Relaxed point defects in GeSn2O6 (P42/mnm)

Each is one defect in a periodic cell, named by the atoms that it adds and removes. Nearby atoms may have rearranged, and its site needn't be the most stable one. Unless it was free, the lattice is the bulk crystal's, which may come from another functional.

One O vacancy (Ge10O59Sn20, charge +1, atomic moments summing to 0.7 μB), loosely relaxed in r2SCAN:
89
Lattice="0 4.6469 9.2625 9.2939 4.6469 0 -4.6469 9.2939 0" pbc="T T T"
O -1.373 3.323 0
O 3.331 3.326 0.001
Ge -0.002 4.66 0.003
O 1.367 5.993 0
O 6.054 5.994 -0.001
O -1.34 7.897 0.001
Ge -0.008 9.256 0.001
O 1.312 10.631 -0.001
O 5.98 10.662 0.002
O 3.204 12.508 -0.001
Ge 4.472 13.768 0
O 0.855 3.737 1.436
O 8.492 5.562 1.396
O 5.515 8.421 1.447
O -3.742 8.477 1.396
O -0.923 10.129 1.438
Sn 2.374 2.371 1.545
O 5.526 3.766 1.455
O -0.863 5.52 1.46
O 3.796 5.536 1.45
Sn -2.323 6.957 1.54
Sn 2.33 6.97 1.54
Sn 6.984 6.999 1.538
O 0.873 8.419 1.46
O 3.758 10.165 1.45
Sn 2.265 11.556 1.566
Sn 0.011 4.645 3.099
Sn 4.669 4.665 3.091
Sn -0.021 9.275 3.1
Sn 4.644 9.293 3.089
Sn 4.658 13.949 3.083
O 3.212 3.21 3.19
O 1.463 6.083 3.177
O 6.126 6.098 3.166
O -1.465 7.84 3.177
O 3.197 7.845 3.184
O 7.862 7.848 3.179
O 1.426 10.725 3.208
O 6.088 10.747 3.176
O -3.188 10.753 3.169
O 3.195 12.496 3.151
O 0.972 3.682 4.644
O -0.959 5.615 4.639
O 3.686 5.616 4.631
Ge -2.323 6.969 4.632
Ge 2.328 6.968 4.628
Ge 6.985 6.983 4.627
O 0.961 8.311 4.632
O 5.628 8.333 4.627
O -0.977 10.254 4.639
O 3.69 10.274 4.626
Ge -2.327 11.612 4.638
Ge 2.331 11.623 4.633
O 0.969 12.967 4.628
O 5.613 12.976 4.626
O 3.686 14.915 4.623
O 1.468 6.103 6.097
O 6.077 6.082 6.05
O -1.442 7.846 6.08
O 7.851 7.846 6.109
O 3.211 7.862 6.078
O 1.462 10.731 6.086
O 6.122 10.741 6.094
O -3.213 10.751 6.093
O -1.463 12.484 6.088
O 3.197 12.496 6.079
Sn 0.014 4.661 6.184
Sn 0.01 9.29 6.173
Sn 4.665 9.312 6.165
Sn -0.015 13.918 6.164
Sn 4.641 13.942 6.168
Sn 2.377 7.014 7.722
Sn -2.322 11.603 7.728
Sn 2.33 11.615 7.72
Sn 6.983 11.645 7.723
Sn 2.265 16.206 7.695
O 0.853 8.376 7.832
O 5.527 8.414 7.803
O -0.866 10.164 7.809
O 3.796 10.183 7.811
O 0.875 13.066 7.804
O 5.513 13.069 7.811
O -0.915 14.776 7.825
O 3.756 14.812 7.81
O -0.8 5.566 7.868
O -3.739 13.127 7.87
Ge 4.692 9.329 9.261
O 3.282 12.586 9.261
Ge 4.633 13.937 9.26

One Ge vacancy (Ge9O60Sn20, charge -4), loosely relaxed in r2SCAN:
89
Lattice="0 4.6469 9.2625 9.2939 4.6469 0 -4.6469 9.2939 0" pbc="T T T"
O 1.426 1.459 0.005
O -1.393 3.361 0.005
O 3.336 3.353 0.002
Ge -0.023 4.66 0.015
Ge 4.674 4.658 0.002
O 1.361 6.011 0.001
O 5.954 6.038 0.005
O 3.288 7.928 0
Sn 2.298 2.32 1.52
O 0.872 3.835 1.484
O 5.519 3.786 1.473
O 3.774 5.549 1.468
O -0.866 5.558 1.471
Sn -2.342 6.985 1.545
Sn 2.322 6.966 1.549
O 0.88 8.394 1.462
O 5.518 8.375 1.453
O 3.775 10.108 1.462
O -0.867 10.155 1.469
Sn 2.355 11.625 1.513
O 8.353 5.6 1.587
Sn 6.998 6.954 1.555
O -3.71 8.327 1.581
Sn 4.653 13.941 2.981
Sn -0.027 4.67 3.138
Sn 4.647 4.655 3.092
Sn 0.005 9.283 3.087
Sn 4.678 9.267 3.092
O 3.199 3.218 3.158
O 1.449 6.108 3.198
O 6.031 6.143 3.225
O -1.379 7.793 3.209
O 3.198 7.841 3.195
O 7.782 7.918 3.224
O 1.452 10.732 3.155
O 6.159 10.654 3.208
O -3.179 10.762 3.193
O 3.187 12.469 3.194
O 0.97 3.692 4.64
O 3.674 5.611 4.64
Ge -2.323 6.97 4.632
Ge 6.981 6.954 4.65
O 0.986 8.353 4.646
O 3.663 10.233 4.617
O -0.932 10.283 4.599
Ge -2.333 11.632 4.614
Ge 2.328 11.609 4.606
O 0.975 12.976 4.623
O 5.6 12.954 4.585
O 3.679 14.895 4.623
O -0.95 5.633 4.678
Ge 2.321 6.978 4.658
O 5.581 8.304 4.665
O -3.134 10.669 6.039
O -1.382 12.444 6.038
O 1.461 6.118 6.07
O 7.828 7.825 6.07
O -1.508 7.931 6.056
O 3.197 7.855 6.108
O 1.45 10.745 6.068
O 6.027 10.794 6.053
O 3.199 12.479 6.065
Sn 4.676 13.917 6.125
O 1.45 15.369 6.107
Sn -0.029 9.319 6.171
Sn 4.643 9.305 6.177
Sn 0.002 13.932 6.172
Sn -0.004 4.646 6.282
O 8.354 10.255 7.682
Sn -2.349 11.633 7.708
Sn 2.327 11.621 7.714
Sn 6.99 11.602 7.718
O -3.705 12.986 7.676
Sn 2.352 16.267 7.744
Sn 2.295 6.963 7.751
O 5.516 8.431 7.795
O 0.873 8.478 7.801
O -0.869 10.212 7.81
O 3.768 10.192 7.801
O 0.875 13.038 7.796
O 5.515 13.029 7.792
O -0.87 14.801 7.79
O 3.776 14.752 7.779
Ge 4.672 13.927 9.248
O -1.306 12.549 9.258
Ge -0.025 13.929 9.262
O 1.313 15.234 9.261
O 6.042 15.225 9.258
O 3.224 17.128 9.258

One Ge vacancy (Ge9O60Sn20, charge -3, atomic moments summing to 0.8 μB), loosely relaxed in r2SCAN:
89
Lattice="0 4.6469 9.2625 9.2939 4.6469 0 -4.6469 9.2939 0" pbc="T T T"
O 1.407 1.43 0.004
O 3.328 3.338 0.002
O -1.389 3.352 0.005
Ge -0.021 4.66 0.014
Ge 4.667 4.661 0.002
O 1.362 6.008 0
O 5.96 6.036 0.004
O 3.288 7.932 0
Ge -0.018 9.279 -0.001
O 1.32 10.601 -0.001
Sn 2.31 2.328 1.528
O 0.872 3.816 1.475
O 5.524 3.784 1.463
O 3.773 5.54 1.465
O -0.864 5.551 1.472
Sn -2.337 6.977 1.544
Sn 2.322 6.966 1.547
O 0.88 8.402 1.461
O 5.516 8.384 1.453
O 3.776 10.126 1.455
O -0.874 10.157 1.46
Sn 2.341 11.616 1.523
O 8.362 5.59 1.56
Sn 6.993 6.958 1.553
O -3.716 8.342 1.553
Sn 4.651 13.941 2.993
Sn -0.021 4.666 3.134
Sn 4.65 4.655 3.091
Sn 0.002 9.283 3.088
Sn 4.672 9.273 3.091
O 3.202 3.215 3.164
O 1.45 6.105 3.194
O 6.04 6.137 3.217
O -1.392 7.801 3.204
O 3.199 7.843 3.191
O 7.794 7.907 3.217
O 1.447 10.733 3.163
O 6.148 10.668 3.203
O -3.181 10.759 3.187
O 3.188 12.472 3.188
O 0.97 3.689 4.642
O 3.674 5.61 4.64
Ge -2.323 6.97 4.632
Ge 6.98 6.958 4.645
O 0.983 8.347 4.645
O 3.666 10.239 4.619
O -0.939 10.278 4.604
Ge -2.332 11.629 4.619
Ge 2.328 11.611 4.613
O 0.975 12.977 4.624
O 5.601 12.957 4.588
O 3.678 14.898 4.621
O -0.951 5.63 4.676
Ge 2.321 6.976 4.65
O 5.587 8.309 4.659
O -3.146 10.68 6.047
O -1.392 12.45 6.047
O 1.461 6.115 6.076
O 7.83 7.828 6.076
O -1.499 7.918 6.061
O 3.201 7.854 6.101
O 1.45 10.744 6.072
O 6.04 10.786 6.06
O 3.199 12.482 6.069
Sn 4.67 13.921 6.129
O 1.446 15.371 6.1
Sn -0.023 9.314 6.172
Sn 4.647 9.305 6.175
Sn 0 13.932 6.172
Sn -0.002 4.646 6.271
Sn 2.309 6.971 7.74
O 8.363 10.244 7.71
Sn -2.344 11.628 7.71
Sn 2.327 11.62 7.716
Sn 6.985 11.609 7.719
O -3.713 12.998 7.703
Sn 2.339 16.259 7.735
O 5.522 8.429 7.803
O 0.873 8.46 7.809
O -0.867 10.203 7.811
O 3.768 10.185 7.803
O 0.876 13.046 7.799
O 5.513 13.036 7.792
O -0.875 14.803 7.8
O 3.777 14.77 7.787
Ge 4.669 13.927 9.249
O -1.312 12.551 9.259
O 6.038 15.235 9.258
O 3.24 17.156 9.26

One Sn vacancy (Ge10O60Sn19, charge -4), loosely relaxed in r2SCAN:
89
Lattice="0 4.6469 9.2625 9.2939 4.6469 0 -4.6469 9.2939 0" pbc="T T T"
Ge 4.636 4.624 0.008
Ge -0.027 4.681 0.008
Ge 0.013 9.298 0.01
O 1.374 10.641 0.049
O 3.268 3.279 0.061
Ge 4.636 13.948 0.112
O 5.536 3.779 1.444
O 8.4 5.549 1.386
O -0.875 5.584 1.444
O -3.758 8.399 1.371
O 5.528 8.367 1.407
O -0.892 10.148 1.443
O 3.799 10.136 1.411
O 0.853 3.809 1.452
O 3.764 5.523 1.451
Sn 7.024 6.905 1.55
Sn -2.384 7.043 1.544
Sn 2.328 6.969 1.535
O 0.88 8.405 1.452
Sn 2.225 2.253 1.612
Sn 2.42 11.675 1.595
Sn 4.674 4.643 3.09
Sn -0.042 4.665 3.096
Sn -0.025 9.292 3.091
Sn 4.688 9.276 3.054
O 3.223 3.239 3.171
O 1.445 6.099 3.177
O 6.026 6.146 3.179
O -1.38 7.793 3.175
O 3.202 7.841 3.172
O 7.775 7.921 3.175
O 1.423 10.698 3.163
O 6.166 10.666 3.165
O 3.186 12.463 3.234
O -3.191 10.77 3.251
O 3.663 5.622 4.631
Ge 2.321 6.967 4.638
Ge 6.984 6.958 4.647
O 0.985 8.32 4.634
O 5.594 8.299 4.626
O 3.698 10.198 4.626
Ge -2.359 11.616 4.604
Ge 2.361 11.616 4.589
Ge 6.96 11.63 4.641
O 0.948 3.74 4.652
O -0.95 5.64 4.651
O -0.939 10.262 4.654
O 5.707 12.876 4.661
O 0.945 12.973 4.655
O 3.587 15 4.673
Sn 4.655 13.938 5.922
O 1.455 6.109 6.108
O 6.005 6.144 6.123
O -1.365 7.797 6.122
O 3.197 7.842 6.098
O 7.767 7.925 6.133
O 1.465 10.729 6.068
O 6.157 10.653 6.119
O -3.19 10.756 6.077
O -1.46 12.507 6.075
O 3.207 12.464 6.065
Sn -0.029 4.667 6.21
Sn 0.009 9.292 6.175
Sn 4.676 9.268 6.17
Sn -0.016 13.944 6.172
Sn -2.351 11.631 7.712
Sn 2.342 11.621 7.693
Sn 6.964 11.623 7.73
O 5.504 13.051 7.726
O 3.784 14.778 7.743
Sn 2.333 16.216 7.741
Sn 2.331 6.99 7.757
O 5.482 8.366 7.835
O 0.893 8.453 7.827
O 3.745 10.127 7.802
O -0.857 10.206 7.794
O 8.428 10.194 7.838
O -3.775 13.08 7.807
O 0.899 13.083 7.802
O -0.869 14.824 7.823
O 1.364 6.029 9.25
O -1.388 8.004 9.248
O 1.361 10.667 9.247
O 5.951 10.659 9.239
O -1.31 12.567 9.228
O 3.293 12.568 9.241
Ge 4.677 13.916 9.186
O 6.039 15.246 9.231
O 3.277 17.209 9.238

One Sn vacancy (Ge10O60Sn19, charge -3, atomic moments summing to 0.8 μB), loosely relaxed in r2SCAN:
89
Lattice="0 4.6469 9.2625 9.2939 4.6469 0 -4.6469 9.2939 0" pbc="T T T"
Ge 4.637 4.624 0.008
Ge -0.023 4.676 0.006
Ge 0.013 9.3 0.009
O 1.373 10.648 0.048
O 3.271 3.276 0.057
Ge 4.637 13.947 0.094
O 8.399 5.539 1.394
O -0.876 5.575 1.444
O -3.767 8.401 1.382
O 5.527 8.374 1.411
O 3.796 10.146 1.417
O 0.855 3.798 1.454
O 5.538 3.781 1.451
O 3.765 5.521 1.45
Sn 7.017 6.913 1.548
Sn -2.376 7.037 1.543
Sn 2.328 6.969 1.535
O 0.881 8.408 1.452
O -0.893 10.147 1.45
Sn 2.234 2.255 1.605
Sn 2.414 11.676 1.593
Sn 4.662 4.645 3.09
Sn -0.036 4.665 3.093
Sn -0.011 9.292 3.091
Sn 4.681 9.277 3.056
O 3.214 3.226 3.172
O 1.446 6.1 3.178
O 6.033 6.14 3.182
O -1.388 7.801 3.179
O 3.202 7.84 3.173
O 7.786 7.91 3.178
O 1.433 10.711 3.164
O 6.156 10.677 3.169
O 3.205 12.481 3.246
O -3.204 10.75 3.257
O 0.952 3.725 4.644
O 3.663 5.617 4.633
Ge -2.32 6.969 4.635
Ge 2.321 6.967 4.638
Ge 6.971 6.97 4.642
O 0.985 8.323 4.635
O 5.595 8.309 4.627
O 3.694 10.211 4.623
O -0.942 10.263 4.646
Ge -2.35 11.617 4.612
Ge 2.352 11.614 4.6
O 5.698 12.888 4.638
O 0.947 12.973 4.647
O -0.949 5.631 4.65
O 3.597 14.99 4.651
Sn 4.652 13.939 5.956
O 1.454 6.107 6.105
O 6.023 6.133 6.111
O -1.388 7.812 6.109
O 3.198 7.842 6.096
O 7.783 7.906 6.12
O -3.193 10.748 6.074
O 1.463 10.736 6.072
O 6.14 10.675 6.107
O -1.459 12.501 6.078
O 3.209 12.472 6.065
Sn -0.019 4.661 6.205
Sn 0.01 9.293 6.174
Sn 4.667 9.273 6.17
Sn -0.015 13.942 6.172
Sn -2.348 11.626 7.716
Sn 2.34 11.623 7.7
Sn 6.965 11.622 7.729
O 5.507 13.055 7.729
O 3.783 14.785 7.747
Sn 2.33 16.221 7.739
Sn 2.331 6.988 7.753
O 0.888 8.446 7.824
O 5.488 8.375 7.83
O 3.748 10.133 7.804
O -0.861 10.198 7.795
O 8.425 10.188 7.83
O -3.775 13.074 7.807
O 0.899 13.084 7.803
O -0.868 14.823 7.822
O 1.36 10.665 9.25
O 5.959 10.656 9.242
O -1.316 12.571 9.234
O 3.294 12.573 9.245
Ge 4.673 13.92 9.193
O 6.032 15.254 9.237
O 3.282 17.214 9.241
O 1.36 6.021 9.253
O -1.382 7.991 9.25

One interstitial O atom (Ge10O61Sn20, charge -2), loosely relaxed in r2SCAN:
91
Lattice="0 4.6469 9.2625 9.2939 4.6469 0 -4.6469 9.2939 0" pbc="T T T"
O 3.351 3.264 0.046
Ge -0.013 4.6 0.001
O 1.324 5.998 0.018
O 3.281 7.904 0.018
Ge -0.05 9.201 0.043
Ge 4.62 9.3 0.013
O 3.288 12.522 0.005
Ge 4.623 13.925 0.009
Ge 4.657 4.696 0.058
O 5.898 6.152 0.103
O -1.297 7.748 0.102
O 1.258 10.639 0.051
O -3.771 8.388 1.448
Sn 2.296 2.304 1.535
O 0.869 3.76 1.473
O 5.539 3.8 1.496
O -0.911 5.438 1.483
O 3.738 5.5 1.512
O 8.406 5.501 1.469
Sn 2.301 6.955 1.548
O 0.855 8.401 1.496
O 5.512 8.457 1.498
O -0.939 10.113 1.469
O 3.736 10.148 1.479
Sn 2.31 11.613 1.544
Sn -2.369 6.878 1.577
Sn 6.979 7.003 1.572
Sn -0.001 4.627 3.12
Sn 4.649 4.621 3.147
Sn -0.078 9.295 3.107
Sn 4.592 9.281 3.143
Sn 4.682 13.897 3.093
O 1.437 6.058 3.181
O 6.128 6.056 3.185
O -1.53 7.825 3.194
O 3.122 7.861 3.185
O 7.834 7.856 3.205
O -3.163 10.708 3.189
O 1.425 10.72 3.193
O 6.061 10.701 3.224
O -1.467 12.48 3.188
O 3.184 12.481 3.202
O 3.672 5.674 4.63
Ge 7.011 6.915 4.635
Ge 2.237 6.982 4.631
O 0.783 8.224 4.578
O 5.576 8.227 4.632
O 3.823 14.968 4.572
O 0.941 3.65 4.657
O -0.969 5.607 4.654
O -0.984 10.234 4.682
O 3.693 10.256 4.679
Ge -2.313 11.606 4.664
Ge 2.302 11.597 4.654
Ge 6.925 11.595 4.677
O 0.906 12.937 4.678
O 5.589 12.962 4.68
O 2.79 8.134 5.988
O 1.823 15.052 5.99
O 1.467 6.048 6.102
O -1.485 7.806 6.13
O 7.78 7.851 6.106
O -3.202 10.746 6.124
O 1.418 10.719 6.093
O 6.047 10.68 6.079
O -1.435 12.514 6.074
O 3.186 12.476 6.093
Sn -0.026 4.626 6.211
Sn 0.026 9.213 6.206
Sn 4.579 13.986 6.204
Sn -0.014 14.12 6.247
Sn 4.623 9.074 6.251
O 4.631 6.946 6.973
Sn 2.5 6.94 7.695
Sn -2.282 11.648 7.732
Sn 2.305 11.596 7.72
Sn 6.882 11.553 7.735
Sn 2.106 16.251 7.701
O -0.876 10.133 7.813
O 3.726 10.109 7.84
O 8.391 10.16 7.839
O -3.791 13.041 7.838
O 0.882 13.084 7.833
O 5.478 13.063 7.814
O 0.9 8.372 7.86
O 3.71 14.825 7.865
O 5.811 8.791 7.963
O -1.209 14.4 7.953
O 1.319 6.033 9.261
O -1.379 7.912 9.257
O 5.987 15.277 9.257

One interstitial O atom (Ge10O61Sn20, charge -1, atomic moments summing to 0.9 μB), loosely relaxed in r2SCAN:
91
Lattice="0 4.6469 9.2625 9.2939 4.6469 0 -4.6469 9.2939 0" pbc="T T T"
O 1.271 1.379 0.049
O -1.376 3.275 0.005
Ge -0.028 4.631 0.017
Ge 4.628 4.69 0.046
O 1.316 6.01 0.021
O 3.275 7.915 0.025
Ge -0.058 9.251 0.041
Ge 4.621 9.295 0.024
O 5.977 10.642 0.01
O 3.283 12.523 0.021
Ge 4.596 13.917 0.023
O 5.906 6.125 0.081
O -1.337 7.824 0.073
O 1.273 10.645 0.058
O 0.878 3.78 1.468
O 5.509 3.789 1.489
O -0.909 5.47 1.486
O 3.714 5.49 1.498
O 8.37 5.479 1.475
O -3.781 8.392 1.455
O 0.846 8.406 1.489
O 5.508 8.453 1.494
O -0.934 10.127 1.487
O 3.728 10.152 1.48
Sn 2.313 2.322 1.552
Sn -2.359 6.912 1.576
Sn 2.294 6.966 1.561
Sn 6.964 6.993 1.56
Sn 2.293 11.615 1.565
Sn 0.002 4.636 3.117
Sn 4.641 4.631 3.136
Sn -0.049 9.281 3.118
Sn 4.595 9.29 3.135
Sn 4.671 13.902 3.092
O 3.166 3.203 3.2
O 1.423 6.085 3.201
O 6.107 6.072 3.176
O -1.492 7.819 3.205
O 3.148 7.843 3.206
O 7.845 7.851 3.182
O -3.179 10.72 3.185
O 1.432 10.709 3.202
O 6.05 10.728 3.217
O 3.18 12.474 3.216
O -0.996 5.59 4.65
O 3.658 5.638 4.646
Ge 7.012 6.941 4.604
O 0.883 8.288 4.637
O 5.604 8.268 4.622
O 3.825 14.969 4.575
O 0.931 3.656 4.662
Ge 2.268 6.97 4.655
O -0.994 10.242 4.666
O 3.668 10.223 4.695
Ge -2.336 11.607 4.66
Ge 2.297 11.587 4.661
Ge 6.932 11.597 4.669
O 0.879 12.899 4.66
O 5.599 12.96 4.668
O 1.868 14.97 5.885
O 1.405 6.061 6.095
O -1.476 7.814 6.121
O 7.774 7.831 6.107
O 2.983 7.953 6.107
O -3.209 10.74 6.121
O 1.417 10.722 6.111
O 6.057 10.702 6.091
O -1.46 12.5 6.093
O 3.177 12.481 6.094
Sn -0.056 4.62 6.204
Sn 4.664 9.145 6.237
Sn -0.021 9.265 6.204
Sn -0.021 14.023 6.226
Sn 4.6 13.963 6.19
O 5.041 6.774 6.764
Sn -2.324 11.639 7.743
Sn 2.301 11.606 7.734
Sn 6.899 11.58 7.742
Sn 2.212 16.233 7.736
Sn 2.282 6.916 7.751
O 0.852 8.401 7.85
O 3.723 10.132 7.833
O -0.901 10.153 7.83
O 8.372 10.152 7.843
O -3.802 13.061 7.839
O 0.865 13.094 7.84
O 5.485 13.07 7.82
O -1.158 14.559 7.92
O 3.727 14.813 7.852
O 5.72 8.702 7.957
O 3.329 7.882 9.255

One interstitial Ge atom (Ge11O60Sn20, charge +4), relaxed in r2SCAN:
91
Lattice="0 4.6469 9.2625 9.2939 4.6469 0 -4.6469 9.2939 0" pbc="T T T"
O -1.288 3.245 -0.001
Ge 8.948 4.658 -0.001
O 6.043 6.039 -0.001
O -3.591 8.581 1.287
O -1.05 10.018 1.286
O 3.776 5.464 1.44
O 5.532 8.487 1.442
O 5.588 3.805 1.453
O 0.913 3.855 1.45
O -0.902 5.458 1.451
O 8.369 5.502 1.483
Sn 2.351 6.907 1.544
O 0.934 8.449 1.478
O 3.72 10.142 1.457
Sn 2.398 2.547 1.595
Sn -2.393 6.76 1.6
Sn 6.956 7.045 1.551
Sn 2.332 11.621 1.596
Sn 0.002 4.654 3.115
Sn 4.719 4.688 3.098
O -1.48 7.811 3.12
Sn -0.027 9.245 3.109
Sn 4.595 9.264 3.106
O -3.178 10.816 3.12
Sn 4.684 13.999 3.112
O 1.431 6.102 3.179
O 6.084 6.168 3.175
O 3.226 7.777 3.17
O 7.895 7.835 3.181
O 1.378 10.756 3.167
O 6.008 10.755 3.24
O -1.343 12.493 3.233
O 3.272 12.48 3.173
O 1.028 3.726 4.646
O -0.97 5.634 4.636
O 3.656 5.566 4.643
Ge -2.323 6.999 4.643
Ge 2.336 6.951 4.617
Ge 6.98 6.995 4.628
O 0.985 8.316 4.624
O 5.673 8.374 4.628
O -1.012 10.224 4.611
O 3.629 10.226 4.631
Ge -2.316 11.622 4.628
Ge 2.325 11.605 4.629
O 1.018 12.996 4.63
O 5.649 13.032 4.616
O 3.641 14.899 4.623
O 3.298 7.842 6.019
O -3.291 10.753 6.023
O 1.492 6.139 6.138
O 6.036 6.119 6.084
O -1.418 7.85 6.079
O 7.927 7.841 6.09
Sn 0.011 9.297 6.144
O 1.408 10.767 6.077
O 6.079 10.82 6.087
O -1.453 12.429 6.136
O 3.218 12.434 6.082
Sn -0.02 13.892 6.143
Sn 0.043 4.701 6.152
Sn 4.705 9.338 6.153
Sn 4.584 13.915 6.158
Sn 2.403 7.191 7.659
Sn -2.386 11.405 7.661
Sn 2.35 11.554 7.708
Sn 6.952 11.693 7.712
Sn 2.327 16.272 7.663
O 0.913 8.493 7.809
O 5.584 8.456 7.799
O -0.902 10.096 7.807
O 3.773 10.113 7.817
O 8.371 10.152 7.778
O 0.938 13.099 7.777
O 5.527 13.136 7.817
O 3.716 14.794 7.805
O -3.585 13.225 7.97
O -1.046 14.662 7.972
O 1.363 6.169 9.259
O 3.408 7.912 9.259
Ge 0.005 9.3 9.261
Ge 4.734 9.322 9.259
O 1.298 10.707 9.258
O -1.354 12.427 9.262
O 3.266 12.558 9.259
Ge -2.32 13.944 9.26
Ge 0.353 13.945 9.258
Ge 4.571 13.925 9.262
O 5.898 15.333 9.26
O 1.353 15.404 9.261
O 3.303 17.139 9.26

One interstitial Ge atom (Ge11O60Sn20, charge +2), loosely relaxed in r2SCAN:
91
Lattice="0 4.6469 9.2625 9.2939 4.6469 0 -4.6469 9.2939 0" pbc="T T T"
Ge 0.009 0.022 0.002
O 1.688 1.202 0.002
O 3.29 3.302 0.003
Ge -0.101 4.718 0.006
O -1.61 7.842 0.007
Ge -1.124 9.567 0.001
O 5.957 10.58 0.005
O 0.788 3.824 1.431
O 3.824 5.521 1.412
O 8.532 5.652 1.419
O 5.376 8.321 1.41
O 5.514 3.746 1.45
O -0.909 5.577 1.47
Sn 6.956 6.987 1.527
O -3.811 8.428 1.47
O 3.773 10.195 1.456
Sn 2.271 2.514 1.623
Sn 2.325 6.81 1.612
Sn -2.455 6.899 1.597
Sn 2.424 11.731 1.576
O 0.981 8.327 1.678
O -1.033 10.293 1.683
Sn -0.077 4.668 3.125
Sn 4.683 4.66 3.091
Sn 4.598 9.246 3.083
Sn -0.025 9.315 3.148
O 1.464 10.76 3.137
Sn 4.663 14.025 3.102
O 3.157 3.323 3.237
O 1.443 6.018 3.231
O 6.125 6.08 3.157
O 3.19 7.793 3.182
O -1.506 7.863 3.162
O 7.798 7.872 3.166
O 6.056 10.688 3.224
O -3.261 10.866 3.207
O 3.218 12.567 3.207
O -0.988 5.678 4.647
O 3.702 5.66 4.613
Ge 2.305 6.989 4.63
Ge 6.956 6.974 4.625
O 0.906 8.316 4.645
O 5.594 8.299 4.611
O -1.004 10.317 4.64
O 3.682 10.26 4.597
Ge 2.32 11.598 4.598
Ge 6.945 11.65 4.633
O 0.964 12.957 4.617
O 5.599 12.992 4.615
O 3.656 14.928 4.645
O 0.923 3.718 4.661
Ge -2.361 11.676 4.658
O 7.844 7.938 6.034
O 3.164 7.956 6.03
O 1.45 10.657 6.019
O 6.115 6.116 6.098
O 1.42 6.18 6.076
O -1.516 7.898 6.1
Sn 4.681 9.31 6.132
O -3.256 10.708 6.053
O 6.102 10.752 6.092
O 3.223 12.405 6.051
O -1.502 12.513 6.119
Sn -0.014 13.958 6.11
Sn 0.005 4.733 6.176
Sn -0.074 9.32 6.164
Sn 4.594 13.895 6.157
O 3.629 5.648 7.585
Sn 2.281 7.162 7.649
Sn 2.334 11.46 7.633
O 0.998 12.98 7.572
Sn -2.46 11.547 7.681
Sn 6.947 11.636 7.729
Sn 2.42 16.377 7.661
O -0.765 5.662 7.849
O 5.514 8.398 7.786
O 0.787 8.461 7.843
O -0.909 10.23 7.807
O 3.822 10.158 7.827
O 5.373 12.975 7.841
O -3.812 13.077 7.801
O 3.772 14.842 7.789
O -1.45 8.028 9.261
Ge 4.709 9.26 9.25
O 6.061 10.595 9.258
O 1.314 10.679 9.255
O 2.915 12.778 9.257
Ge 1.106 13.7 9.259
Ge 4.606 13.961 9.256
O 1.576 15.431 9.252
O 3.3 17.346 9.253

One interstitial Sn atom (Ge10O60Sn21, charge +4), loosely relaxed in r2SCAN:
91
Lattice="0 4.6469 9.2625 9.2939 4.6469 0 -4.6469 9.2939 0" pbc="T T T"
O 1.306 1.654 0.005
O -1.284 3.235 0.006
O 3.424 3.274 0.006
Ge 0 4.649 0.006
Ge 4.742 4.673 0.005
Ge 8.858 4.652 0.002
O 6.039 6.041 0.005
O 1.283 6.063 0.006
O -1.308 7.642 0.005
O 3.253 7.902 0.004
Sn -2.326 9.294 0.009
Ge 0.434 9.292 0
Ge 4.549 9.271 0.006
O 5.868 10.67 0.008
O 1.385 10.761 0.007
O 3.26 12.476 0.003
O -3.697 8.513 1.354
O 5.518 8.484 1.449
O -0.957 10.082 1.355
O 5.59 3.807 1.468
O 0.929 3.894 1.468
O -0.928 5.411 1.468
O 3.779 5.46 1.45
O 8.339 5.503 1.493
O 0.949 8.436 1.491
O 3.705 10.133 1.471
Sn 2.407 2.589 1.612
Sn -2.41 6.712 1.615
Sn 2.347 6.886 1.558
Sn 6.948 7.057 1.559
Sn 2.327 11.618 1.62
Sn -0.004 4.648 3.131
Sn 4.722 4.69 3.113
O -1.494 7.809 3.112
Sn -0.032 9.247 3.116
Sn 4.582 9.253 3.117
O -3.178 10.817 3.114
Sn 4.677 13.993 3.12
O 1.418 6.101 3.194
O 6.076 6.173 3.179
O 3.221 7.765 3.18
O 7.897 7.824 3.19
O 1.378 10.75 3.188
O 3.259 12.479 3.194
O 6.001 10.736 3.262
O -1.345 12.504 3.26
O -0.975 5.635 4.646
Ge 2.329 6.944 4.628
Ge -2.331 7 4.648
Ge 6.974 6.991 4.631
O 0.976 8.309 4.629
O 5.67 8.371 4.633
O -1.021 10.225 4.621
O 3.625 10.222 4.64
Ge -2.323 11.619 4.639
Ge 2.319 11.6 4.641
O 1.012 12.993 4.645
O 5.644 13.026 4.624
O 3.632 14.89 4.627
O 1.022 3.723 4.655
O 3.647 5.562 4.65
O 3.298 7.851 6.013
O -3.306 10.736 6.016
O 6.033 6.113 6.079
O -1.42 7.845 6.08
O 7.915 7.84 6.085
Sn 0.005 9.294 6.142
O 1.399 10.763 6.082
O 6.071 10.828 6.096
O 3.217 12.417 6.094
Sn 0.033 4.696 6.16
O 1.493 6.136 6.163
Sn 4.712 9.34 6.155
O -1.473 12.423 6.163
Sn -0.03 13.891 6.152
Sn 4.568 13.903 6.159
Sn 2.41 7.234 7.66
Sn -2.411 11.353 7.664
Sn 2.345 11.533 7.714
Sn 6.945 11.705 7.717
Sn 2.32 16.266 7.653
O 0.926 8.531 7.806
O 5.585 8.456 7.802
O -0.928 10.053 7.806
O 3.769 10.1 7.825
O 8.339 10.157 7.777
O 0.955 13.085 7.775
O 5.52 13.14 7.823
O 3.703 14.784 7.805
O -3.701 13.162 7.929
O -0.945 14.719 7.93
